Relaxed structures from a DFT study of an O vacancy near the interface of nitrided SiO2 on the polar faces of 4H-SiC

They can include metastable forms and reference structures, such as a clean host or a free molecule. Learned potentials proposed many of the starting structures, and made any amorphous part.

A periodic cell (C83H3N13O61Si122, charge +2), relaxed in r2SCAN:
282
Lattice="11.0972 0 0 -0.4268 11.089 0 -0.4669 -0.38 26.8402" pbc="T T T"
C 7.988 0.723 0.541
C 0.194 7.964 0.646
C 2.014 2.079 0.705
C 6.326 6.531 0.729
C 3.264 7.283 0.671
C 10.116 2.976 0.768
C 1.193 5.076 0.841
N 4.997 1.396 0.915
N 8.365 8.808 0.88
N 5.396 9.589 0.856
N 2.442 10.277 0.937
N 10.536 10.995 0.888
N 7.083 3.628 0.957
N 4.177 4.301 0.964
N 9.228 5.851 1.003
Si 7.096 10.035 1.235
Si 1.567 0.352 1.343
Si 9.72 1.166 1.286
Si 6.675 1.92 1.327
Si 3.745 2.603 1.343
Si 5.017 7.878 1.254
Si 1.981 8.583 1.303
Si 10.035 9.318 1.273
Si 4.132 10.783 1.344
Si 0.748 3.35 1.401
Si 8.762 4.157 1.41
Si 5.827 4.792 1.414
Si 2.924 5.52 1.414
Si -0.175 6.266 1.438
Si 8.035 7.1 1.392
C 1.571 0.395 3.24
C 9.679 1.153 3.199
C 6.702 1.873 3.229
C 3.704 2.606 3.248
C 4.981 7.786 3.177
C 1.985 8.508 3.205
C 10.119 9.253 3.194
C 7.12 10.045 3.174
C 4.135 10.75 3.239
C 0.735 3.35 3.277
C 8.82 4.105 3.285
C 5.845 4.843 3.287
C 2.868 5.573 3.285
C -0.131 6.304 3.298
C 7.965 7.074 3.27
Si 6.687 8.317 3.847
Si 3.7 9.026 3.848
Si 8.826 10.509 3.828
Si 6.267 0.16 3.865
Si 3.278 0.887 3.879
Si 0.29 1.624 3.87
Si 8.396 2.372 3.873
Si 5.416 3.105 3.883
Si 2.441 3.841 3.9
Si 10.536 4.577 3.904
Si 7.544 5.344 3.906
Si 4.57 6.076 3.888
Si 1.578 6.8 3.89
Si 9.679 7.554 3.89
Si 0.711 9.76 3.858
C 8.831 10.489 5.74
C 6.27 0.148 5.771
C 3.285 0.882 5.779
C 0.295 1.617 5.767
C 8.406 2.361 5.771
C 5.426 3.103 5.778
C 2.441 3.842 5.787
C 10.542 4.579 5.788
C 7.55 5.334 5.791
C 4.573 6.073 5.78
C 1.58 6.801 5.786
C 9.68 7.547 5.78
C 6.686 8.293 5.759
C 3.704 9.013 5.76
C 0.722 9.744 5.761
Si 1.578 0.38 6.388
Si 9.686 1.118 6.382
Si 6.703 1.868 6.405
Si 3.724 2.608 6.402
Si 0.732 3.343 6.397
Si 8.829 4.092 6.395
Si 5.847 4.831 6.41
Si 2.871 5.57 6.403
Si -0.132 6.31 6.399
Si 7.973 7.056 6.407
Si 4.989 7.789 6.407
Si 2.004 8.519 6.412
Si 10.112 9.264 6.399
Si 7.124 10.005 6.394
Si 4.138 10.736 6.402
C 1.578 0.372 8.273
C 9.684 1.111 8.264
C 6.7 1.871 8.298
C 3.727 2.612 8.284
C 0.729 3.345 8.281
C 8.821 4.097 8.271
C 5.842 4.83 8.302
C 2.872 5.57 8.286
C -0.14 6.317 8.279
C 7.974 7.053 8.302
C 4.986 7.785 8.302
C 2 8.519 8.313
C 10.114 9.268 8.296
C 7.122 10.002 8.292
C 4.134 10.734 8.303
Si -0.12 -0.102 8.933
Si 7.983 0.633 8.931
Si 4.995 1.37 8.938
Si 2.032 2.084 8.887
Si 10.09 2.842 8.863
Si 7.129 3.598 8.933
Si 4.143 4.333 8.946
Si 1.162 5.101 8.888
Si 9.265 5.809 8.931
Si 6.27 6.551 8.943
Si 8.41 8.776 8.937
Si 5.418 9.498 8.944
Si 3.286 7.284 8.956
Si 0.289 8.026 8.95
Si 2.428 10.239 8.954
C 10.079 2.842 10.713
C 1.159 5.114 10.749
C -0.114 -0.092 10.838
C 7.983 0.638 10.826
C 4.987 1.371 10.831
C 2.041 2.071 10.75
C 7.133 3.604 10.828
C 9.266 5.806 10.832
C 6.27 6.551 10.838
C 8.412 8.785 10.83
C 5.409 9.488 10.844
C 4.142 4.335 10.854
C 3.275 7.276 10.861
C 0.274 8.022 10.857
C 2.418 10.235 10.863
Si 0.719 3.347 11.158
Si 9.7 1.153 11.446
Si 7.983 7.057 11.449
Si 1.581 0.401 11.518
Si 6.692 1.883 11.45
Si 3.696 2.61 11.474
Si 8.856 4.073 11.45
Si 5.857 4.831 11.492
Si 2.835 5.548 11.5
Si -0.131 6.285 11.501
Si 4.977 7.758 11.507
Si 1.975 8.504 11.499
Si 10.112 9.288 11.488
Si 7.112 10.007 11.463
Si 4.132 10.734 11.472
C 0.736 3.324 12.882
C 9.724 1.171 13.339
C 6.683 1.885 13.313
C 7.998 7.062 13.309
C 7.111 10.008 13.343
C 3.688 2.613 13.376
C 8.901 4.048 13.366
C 5.904 4.832 13.4
C 2.822 5.503 13.43
C -0.13 6.252 13.448
C 4.966 7.721 13.424
C 1.965 8.486 13.377
C 10.114 9.313 13.392
C 4.136 10.713 13.355
C 1.591 0.415 13.5
Si 0.353 1.842 13.916
Si 8.401 2.359 13.948
Si 2.206 3.74 13.908
Si -0.377 4.387 13.924
Si 7.66 5.337 13.944
Si 3.678 8.986 13.947
Si 6.254 0.161 13.96
Si 3.331 0.89 14.025
Si 5.419 3.129 14.012
Si 9.671 7.591 13.985
Si 6.695 8.267 13.99
Si 8.804 10.553 13.958
Si 4.544 5.96 14.081
Si 1.561 6.737 14.101
Si 0.715 9.743 14.102
C 0.73 3.302 15.208
O 7.954 5.464 15.55
H 6.706 8.265 15.469
O 3.644 0.964 15.641
O 8.391 2.177 15.581
O 3.481 8.949 15.565
O 8.565 10.728 15.588
N 6.308 0.399 15.693
O 4.53 5.653 15.709
N 9.498 7.791 15.691
N 5.378 3.093 15.761
N 0.737 9.426 15.842
N 1.634 6.795 15.864
Si 7.93 0.735 16.215
Si 5.067 1.452 16.31
H 0.715 3.275 16.296
Si 2.139 8.431 16.326
Si 8.985 6.329 16.458
O 10.36 5.447 16.684
Si -0.626 8.785 16.741
Si 5.016 4.48 16.761
Si 0.615 6.245 17.186
O 6.146 5.17 17.693
O 0.036 7.673 17.732
O 7.927 0.815 17.789
O 8.229 6.776 17.781
O 2.62 8.37 17.84
O 4.939 1.488 17.921
O 3.953 3.901 17.876
O 9.771 9.689 17.882
O 1.175 5.628 18.593
Si 6.887 6.317 18.555
Si 4.017 2.541 18.78
O 5.961 7.631 18.753
O 0.267 0.655 18.881
O 2.527 1.945 18.92
Si 7.61 0.352 19.299
O 2.054 10.374 19.338
Si 10.005 10.472 19.284
Si 2.473 8.813 19.38
O 6.027 10.301 19.357
Si 1.74 0.711 19.564
Si 5.541 8.801 19.802
O 8.986 -0.261 19.85
O 7.457 5.688 19.92
Si 0.691 6.321 20.026
O 3.944 8.746 20.038
O 7.388 1.722 20.123
O 10.157 6.104 20.107
O 1.418 7.796 20.094
O 4.621 2.687 20.261
O -0.369 9.828 20.624
Si 8.812 5.452 20.779
O 8.913 3.83 21.017
O 1.516 0.847 21.175
O 6.248 8.406 21.19
Si 7.898 2.611 21.394
O 1.22 5.601 21.382
Si 5.124 2.46 21.78
Si 0.283 10.691 21.862
O 6.525 3.252 21.989
O 5.445 0.901 22.159
O 8.573 6.21 22.178
O 7.987 9.995 22.325
O 8.561 1.599 22.476
Si 6.82 8.906 22.613
O 3.981 2.97 22.787
O 1.33 9.886 22.806
O 10.667 0.141 22.853
Si 1.307 5.74 22.983
Si 9.081 0.177 23.053
Si 7.672 6.846 23.354
O 2.362 6.883 23.435
O 5.627 9.703 23.398
O 1.864 4.343 23.548
Si 5.405 0.084 23.563
O 6.415 5.842 23.644
O -0.088 6.11 23.709
O 3.86 0.001 23.967
Si 3.225 3.637 24.03
Si 2.055 10.312 24.195
O 8.7 -0.033 24.637
O 4.255 4.687 24.714
O 8.648 6.861 24.662
O 6.197 0.852 24.772
Si 5.312 5.901 24.803
O 4.554 7.343 24.759
Si 2.946 7.488 24.799
Si 10.05 6.147 25.008
O 2.414 8.976 25.023
O 1.536 0.182 25.091
O 2.705 2.55 25.114
O -0.013 2.297 25.202
O 8.292 2.369 25.306
O 9.811 4.575 25.415
Si 7.649 0.863 25.496
Si 1.438 1.696 25.66
Si 9.721 2.988 25.777
O 2.511 6.62 26.127
O -0.31 7.18 26.089
O 6.148 5.888 26.192
H 0.768 4.71 26.588

A periodic cell (C83H3N13O61Si122), relaxed in r2SCAN:
282
Lattice="11.0972 0 0 -0.4268 11.089 0 -0.4669 -0.38 26.8402" pbc="T T T"
C 7.99 0.72 0.548
C 2.018 2.078 0.711
C 6.332 6.533 0.742
C 3.273 7.291 0.694
C 0.19 7.97 0.665
C 10.119 2.974 0.777
C 1.196 5.078 0.847
N 5 1.395 0.919
N 8.363 8.805 0.882
N 5.398 9.584 0.861
N 2.442 10.271 0.938
N 10.538 10.993 0.891
N 7.086 3.626 0.961
N 4.182 4.302 0.966
N 9.233 5.849 1.004
Si 9.726 1.161 1.302
Si 6.676 1.92 1.342
Si 5.017 7.867 1.27
Si 1.982 8.568 1.314
Si 10.036 9.31 1.288
Si 7.096 10.026 1.254
Si 1.57 0.345 1.357
Si 3.751 2.605 1.358
Si 0.752 3.353 1.415
Si 8.765 4.158 1.425
Si 5.832 4.794 1.426
Si 2.929 5.527 1.425
Si 8.035 7.096 1.403
Si 4.132 10.776 1.357
Si -0.172 6.271 1.452
C 1.571 0.394 3.246
C 9.679 1.153 3.207
C 6.703 1.872 3.236
C 4.985 7.787 3.189
C 1.984 8.511 3.216
C 10.118 9.255 3.202
C 7.121 10.044 3.182
C 4.135 10.748 3.245
C 3.706 2.606 3.255
C 0.737 3.35 3.284
C 8.822 4.105 3.292
C 5.848 4.844 3.293
C 2.871 5.574 3.29
C -0.129 6.305 3.306
C 7.97 7.074 3.276
Si 8.831 10.504 3.839
Si 6.269 0.156 3.873
Si 3.28 0.883 3.887
Si 0.294 1.621 3.88
Si 8.4 2.369 3.884
Si 5.42 3.104 3.893
Si 2.445 3.841 3.909
Si 10.539 4.577 3.914
Si 7.548 5.344 3.917
Si 4.574 6.076 3.898
Si 1.581 6.801 3.9
Si 9.682 7.554 3.899
Si 6.689 8.313 3.856
Si 3.702 9.019 3.855
Si 0.715 9.753 3.866
C 8.83 10.492 5.748
C 6.27 0.15 5.776
C 3.284 0.884 5.782
C 0.294 1.619 5.773
C 8.406 2.363 5.778
C 5.426 3.105 5.783
C 2.44 3.844 5.793
C 10.542 4.581 5.795
C 7.55 5.336 5.798
C 4.573 6.074 5.787
C 1.58 6.802 5.791
C 9.681 7.549 5.787
C 6.687 8.294 5.766
C 3.704 9.014 5.765
C 0.721 9.747 5.766
Si 1.575 0.381 6.392
Si 9.684 1.121 6.388
Si 6.701 1.871 6.41
Si 3.721 2.611 6.406
Si 0.729 3.346 6.404
Si 8.827 4.095 6.401
Si 5.845 4.835 6.416
Si 2.869 5.574 6.409
Si -0.135 6.315 6.405
Si 7.972 7.061 6.412
Si 4.987 7.795 6.411
Si 2.001 8.524 6.415
Si 10.111 9.269 6.404
Si 7.122 10.01 6.4
Si 4.135 10.739 6.406
C 1.579 0.374 8.275
C 9.685 1.113 8.27
C 6.701 1.871 8.302
C 3.728 2.612 8.287
C 0.73 3.346 8.286
C 8.822 4.098 8.276
C 5.843 4.83 8.306
C 2.872 5.571 8.29
C -0.138 6.317 8.284
C 7.976 7.054 8.307
C 4.987 7.786 8.305
C 2.001 8.52 8.315
C 10.114 9.269 8.3
C 7.122 10.003 8.296
C 4.135 10.735 8.305
Si -0.121 -0.097 8.931
Si 7.982 0.637 8.93
Si 4.992 1.374 8.935
Si 2.029 2.087 8.885
Si 10.088 2.846 8.865
Si 7.126 3.601 8.933
Si 4.139 4.335 8.945
Si 1.158 5.103 8.888
Si 9.262 5.813 8.93
Si 6.267 6.555 8.942
Si 0.287 8.03 8.947
Si 8.408 8.78 8.936
Si 5.416 9.503 8.942
Si 3.283 7.288 8.953
Si 2.425 10.244 8.95
C 2.04 2.074 10.748
C 10.082 2.842 10.716
C -0.113 -0.092 10.839
C 7.985 0.639 10.829
C 4.989 1.371 10.833
C 7.134 3.603 10.83
C 1.16 5.112 10.752
C 9.267 5.806 10.835
C 6.272 6.551 10.84
C 8.412 8.784 10.832
C 5.411 9.489 10.845
C 4.143 4.334 10.855
C 3.275 7.277 10.863
C 0.277 8.023 10.859
C 2.42 10.235 10.864
Si 0.728 3.34 11.155
Si 9.705 1.149 11.438
Si 6.697 1.878 11.442
Si 8.861 4.069 11.442
Si 7.987 7.054 11.441
Si 1.586 0.399 11.504
Si 3.7 2.605 11.463
Si 5.861 4.827 11.482
Si 2.841 5.546 11.49
Si -0.126 6.282 11.491
Si 4.982 7.756 11.496
Si 1.981 8.502 11.491
Si 10.117 9.285 11.478
Si 7.117 10.004 11.454
Si 4.137 10.731 11.463
C 0.73 3.332 12.88
C 9.723 1.173 13.338
C 6.682 1.885 13.312
C 7.997 7.062 13.308
C 7.111 10.01 13.341
C 3.685 2.613 13.375
C 8.897 4.052 13.366
C 5.901 4.833 13.4
C 2.821 5.506 13.429
C -0.133 6.257 13.448
C 4.965 7.723 13.422
C 1.965 8.489 13.378
C 10.114 9.314 13.391
C 4.135 10.713 13.354
C 1.59 0.418 13.5
Si 6.256 0.158 13.944
Si 0.356 1.842 13.905
Si 8.404 2.358 13.935
Si 2.21 3.739 13.895
Si -0.377 4.386 13.909
Si 7.659 5.336 13.934
Si 3.681 8.985 13.937
Si 8.807 10.553 13.946
Si 3.333 0.889 14.011
Si 5.42 3.126 13.993
Si 9.674 7.589 13.971
Si 6.696 8.267 13.977
Si 4.546 5.96 14.065
Si 1.564 6.735 14.085
Si 0.717 9.746 14.086
C 0.733 3.303 15.202
O 7.949 5.466 15.549
H 6.71 8.265 15.458
O 3.643 0.962 15.637
O 8.389 2.178 15.577
O 3.486 8.945 15.562
O 8.568 10.726 15.585
N 6.309 0.395 15.689
O 4.533 5.658 15.706
N 9.504 7.789 15.687
N 5.377 3.091 15.755
N 0.739 9.43 15.84
N 1.63 6.794 15.862
Si 7.931 0.734 16.197
Si 5.068 1.449 16.293
H 0.72 3.277 16.292
Si 2.139 8.43 16.308
Si 8.983 6.331 16.446
Si 5.014 4.477 16.741
O 10.353 5.447 16.703
Si -0.62 8.783 16.728
Si 0.613 6.25 17.177
O 6.138 5.162 17.693
O 0.035 7.676 17.737
O 7.935 0.811 17.778
O 8.225 6.777 17.775
O 2.618 8.372 17.831
O 4.939 1.484 17.911
O 3.954 3.901 17.872
O 9.775 9.686 17.88
Si 6.885 6.312 18.54
O 1.172 5.633 18.593
Si 4.019 2.538 18.764
O 5.958 7.626 18.752
O 0.263 0.659 18.881
O 2.526 1.945 18.915
Si 7.612 0.351 19.282
O 2.052 10.376 19.337
Si 10.003 10.47 19.276
Si 2.471 8.813 19.366
O 6.03 10.298 19.35
Si 1.739 0.713 19.558
O 8.985 -0.261 19.846
Si 5.54 8.8 19.795
O 7.452 5.686 19.911
Si 0.687 6.327 20.02
O 3.942 8.751 20.03
O 7.387 1.72 20.111
O 10.151 6.107 20.106
O 1.418 7.801 20.093
O 4.616 2.678 20.253
O -0.37 9.832 20.622
Si 8.805 5.453 20.772
O 8.908 3.828 21.01
O 1.514 0.852 21.17
O 6.245 8.408 21.186
Si 7.892 2.608 21.384
O 1.21 5.613 21.383
Si 5.117 2.459 21.773
Si 0.28 10.696 21.859
O 6.519 3.254 21.974
O 5.45 0.904 22.159
O 8.56 6.209 22.169
O 7.99 9.987 22.323
O 8.549 1.593 22.466
Si 6.818 8.901 22.612
O 10.659 0.149 22.844
O 3.974 2.969 22.778
O 1.325 9.895 22.805
Si 1.295 5.745 22.988
Si 9.073 0.175 23.054
Si 7.666 6.837 23.357
O 2.345 6.888 23.442
O 5.627 9.706 23.391
O 1.861 4.342 23.532
Si 5.408 0.088 23.566
O 6.41 5.834 23.642
O -0.104 6.101 23.709
O 3.86 0.008 23.952
Si 3.219 3.638 24.027
Si 2.057 10.316 24.197
O 8.692 -0.039 24.633
O 4.253 4.686 24.698
O 8.644 6.855 24.656
O 4.553 7.345 24.722
O 6.202 0.85 24.772
Si 5.307 5.903 24.808
Si 2.944 7.483 24.81
Si 10.046 6.145 25.026
O 2.425 8.981 25.012
O 1.537 0.189 25.084
O 2.7 2.55 25.104
O -0.012 2.296 25.207
O 8.299 2.357 25.306
O 9.802 4.567 25.41
Si 7.651 0.856 25.516
Si 1.438 1.697 25.675
Si 9.722 2.985 25.794
O 2.524 6.621 26.127
O -0.318 7.169 26.093
O 6.139 5.891 26.19
H 0.771 4.716 26.595

A periodic cell (C83H3N13O61Si122, charge +1, net moment 1 μB), relaxed in r2SCAN:
282
Lattice="11.0972 0 0 -0.4268 11.089 0 -0.4669 -0.38 26.8402" pbc="T T T"
C 7.989 0.721 0.545
C 2.017 2.078 0.708
C 6.331 6.532 0.736
C 3.27 7.29 0.686
C 0.191 7.969 0.658
C 10.118 2.974 0.773
C 1.196 5.078 0.844
N 4.999 1.395 0.917
N 8.364 8.806 0.88
N 5.397 9.585 0.859
N 2.442 10.273 0.938
N 10.537 10.994 0.889
N 7.085 3.626 0.96
N 4.181 4.302 0.965
N 9.232 5.849 1.004
Si 7.096 10.029 1.244
Si 1.569 0.347 1.349
Si 9.724 1.163 1.294
Si 6.676 1.919 1.333
Si 3.749 2.604 1.349
Si 5.017 7.87 1.26
Si 1.982 8.571 1.306
Si 10.036 9.312 1.279
Si 4.132 10.778 1.349
Si 0.751 3.352 1.407
Si 8.765 4.157 1.417
Si 5.831 4.793 1.419
Si 2.928 5.526 1.418
Si -0.173 6.27 1.444
Si 8.035 7.097 1.396
C 1.571 0.394 3.243
C 9.679 1.153 3.203
C 6.703 1.872 3.232
C 4.984 7.786 3.184
C 1.984 8.51 3.212
C 10.118 9.255 3.198
C 7.121 10.044 3.178
C 4.135 10.748 3.242
C 3.705 2.605 3.251
C 0.736 3.35 3.28
C 8.822 4.104 3.289
C 5.847 4.843 3.29
C 2.87 5.574 3.288
C -0.129 6.304 3.302
C 7.968 7.074 3.273
Si 6.688 8.314 3.85
Si 3.701 9.021 3.849
Si 8.829 10.506 3.832
Si 6.268 0.157 3.868
Si 3.279 0.885 3.881
Si 0.292 1.622 3.874
Si 8.399 2.37 3.877
Si 5.418 3.104 3.887
Si 2.443 3.841 3.902
Si 10.538 4.577 3.908
Si 7.547 5.344 3.91
Si 4.572 6.076 3.891
Si 1.58 6.801 3.894
Si 9.681 7.555 3.893
Si 0.713 9.755 3.86
C 8.831 10.491 5.744
C 6.27 0.149 5.773
C 3.285 0.883 5.78
C 0.295 1.618 5.77
C 8.406 2.362 5.775
C 5.426 3.104 5.78
C 2.441 3.843 5.79
C 10.542 4.58 5.792
C 7.551 5.335 5.795
C 4.573 6.073 5.784
C 1.581 6.801 5.789
C 9.681 7.548 5.784
C 6.687 8.293 5.762
C 3.704 9.014 5.762
C 0.721 9.746 5.763
Si 1.577 0.38 6.389
Si 9.685 1.119 6.384
Si 6.702 1.869 6.407
Si 3.723 2.609 6.403
Si 0.731 3.344 6.399
Si 8.829 4.093 6.397
Si 5.847 4.833 6.412
Si 2.871 5.572 6.405
Si -0.133 6.313 6.401
Si 7.973 7.059 6.409
Si 4.989 7.792 6.408
Si 2.003 8.521 6.412
Si 10.113 9.267 6.401
Si 7.124 10.007 6.396
Si 4.137 10.737 6.403
C 1.578 0.373 8.274
C 9.684 1.113 8.267
C 6.7 1.871 8.3
C 3.727 2.612 8.285
C 0.73 3.346 8.283
C 8.822 4.098 8.274
C 5.842 4.83 8.304
C 2.872 5.571 8.288
C -0.139 6.317 8.282
C 7.975 7.054 8.305
C 4.986 7.786 8.303
C 2 8.52 8.314
C 10.114 9.269 8.298
C 7.122 10.003 8.294
C 4.134 10.735 8.304
Si -0.12 -0.1 8.932
Si 7.983 0.635 8.931
Si 4.994 1.372 8.937
Si 2.031 2.085 8.886
Si 10.089 2.844 8.864
Si 7.128 3.6 8.934
Si 4.142 4.334 8.946
Si 1.16 5.102 8.888
Si 9.264 5.811 8.931
Si 6.269 6.553 8.943
Si 0.289 8.028 8.949
Si 8.409 8.778 8.937
Si 5.417 9.5 8.943
Si 3.285 7.286 8.954
Si 2.427 10.241 8.952
C 2.04 2.073 10.749
C 10.08 2.842 10.715
C -0.114 -0.091 10.839
C 7.983 0.639 10.828
C 4.987 1.372 10.832
C 7.133 3.604 10.829
C 1.159 5.114 10.75
C 9.266 5.807 10.834
C 6.271 6.551 10.84
C 8.412 8.785 10.831
C 5.409 9.489 10.844
C 4.142 4.335 10.855
C 3.275 7.277 10.862
C 0.275 8.023 10.858
C 2.418 10.236 10.864
Si 0.723 3.344 11.158
Si 9.702 1.152 11.443
Si 6.694 1.881 11.447
Si 8.858 4.072 11.448
Si 7.984 7.056 11.446
Si 1.582 0.401 11.512
Si 3.698 2.608 11.47
Si 5.858 4.83 11.488
Si 2.837 5.548 11.496
Si -0.129 6.284 11.498
Si 4.979 7.758 11.503
Si 1.977 8.503 11.496
Si 10.114 9.287 11.484
Si 7.114 10.006 11.459
Si 4.133 10.733 11.468
C 0.731 3.329 12.881
C 9.723 1.173 13.339
C 6.682 1.886 13.313
C 7.996 7.063 13.309
C 7.11 10.01 13.342
C 3.686 2.614 13.375
C 8.898 4.051 13.367
C 5.902 4.834 13.4
C 2.821 5.505 13.429
C -0.132 6.255 13.449
C 4.965 7.723 13.424
C 1.964 8.489 13.377
C 10.114 9.314 13.392
C 4.135 10.714 13.355
C 1.589 0.418 13.5
Si 0.354 1.842 13.911
Si 8.402 2.359 13.942
Si 2.208 3.74 13.902
Si -0.378 4.387 13.917
Si 7.659 5.337 13.94
Si 3.679 8.986 13.943
Si 6.255 0.16 13.952
Si 3.332 0.89 14.019
Si 5.419 3.129 14.003
Si 9.672 7.591 13.979
Si 6.695 8.267 13.984
Si 8.805 10.553 13.953
Si 4.544 5.961 14.073
Si 1.562 6.737 14.094
Si 0.716 9.745 14.094
C 0.732 3.303 15.206
O 7.951 5.466 15.549
H 6.707 8.266 15.464
O 3.643 0.964 15.639
O 8.389 2.178 15.58
O 3.482 8.948 15.564
O 8.566 10.727 15.587
N 6.308 0.398 15.691
O 4.53 5.656 15.707
N 9.5 7.791 15.689
N 5.377 3.093 15.758
N 0.738 9.429 15.841
N 1.632 6.795 15.863
Si 7.929 0.735 16.207
Si 5.066 1.451 16.302
H 0.717 3.276 16.294
Si 2.138 8.431 16.317
Si 8.984 6.331 16.453
O 10.357 5.448 16.693
Si -0.624 8.785 16.735
Si 5.014 4.479 16.752
Si 0.614 6.249 17.182
O 6.142 5.167 17.692
O 0.035 7.676 17.734
O 7.929 0.813 17.784
O 8.227 6.778 17.778
O 2.618 8.372 17.836
O 4.939 1.487 17.916
O 3.953 3.901 17.874
O 9.772 9.689 17.881
Si 6.886 6.315 18.548
O 1.173 5.631 18.593
Si 4.019 2.54 18.774
O 5.959 7.628 18.752
O 0.266 0.657 18.881
O 2.527 1.946 18.919
Si 7.611 0.352 19.292
O 2.054 10.375 19.339
Si 10.005 10.471 19.281
Si 2.471 8.813 19.374
O 6.028 10.299 19.355
Si 1.74 0.712 19.562
O 8.986 -0.261 19.848
Si 5.541 8.8 19.8
O 7.455 5.685 19.915
Si 0.689 6.324 20.024
O 3.943 8.748 20.034
O 7.389 1.722 20.117
O 10.154 6.105 20.106
O 1.417 7.799 20.094
O 4.621 2.684 20.257
O -0.369 9.83 20.623
Si 8.809 5.452 20.775
O 8.911 3.828 21.014
O 1.515 0.849 21.174
O 6.247 8.405 21.188
Si 7.896 2.609 21.39
O 1.215 5.607 21.383
Si 5.122 2.46 21.777
Si 0.282 10.692 21.861
O 6.523 3.253 21.983
O 5.449 0.903 22.158
O 8.566 6.211 22.172
O 7.988 9.99 22.323
O 8.557 1.595 22.471
Si 6.819 8.902 22.613
O 10.663 0.143 22.849
O 3.977 2.97 22.782
O 1.328 9.889 22.805
Si 1.3 5.743 22.987
Si 9.076 0.174 23.054
Si 7.669 6.84 23.356
O 2.353 6.886 23.439
O 5.626 9.704 23.393
O 1.862 4.342 23.54
Si 5.406 0.086 23.564
O 6.412 5.837 23.642
O -0.098 6.104 23.708
O 3.859 0.005 23.957
Si 3.222 3.638 24.029
Si 2.057 10.313 24.196
O 8.695 -0.037 24.635
O 4.255 4.685 24.706
O 8.645 6.856 24.658
O 4.555 7.343 24.738
O 6.2 0.85 24.772
Si 5.31 5.901 24.805
Si 2.946 7.484 24.806
Si 10.048 6.146 25.019
O 2.422 8.978 25.017
O 1.537 0.184 25.087
O 2.703 2.549 25.108
O -0.013 2.295 25.204
O 8.296 2.362 25.306
O 9.806 4.57 25.413
Si 7.65 0.859 25.506
Si 1.438 1.696 25.667
Si 9.722 2.986 25.785
O 2.518 6.619 26.126
O -0.315 7.17 26.091
O 6.145 5.886 26.19
H 0.77 4.714 26.592
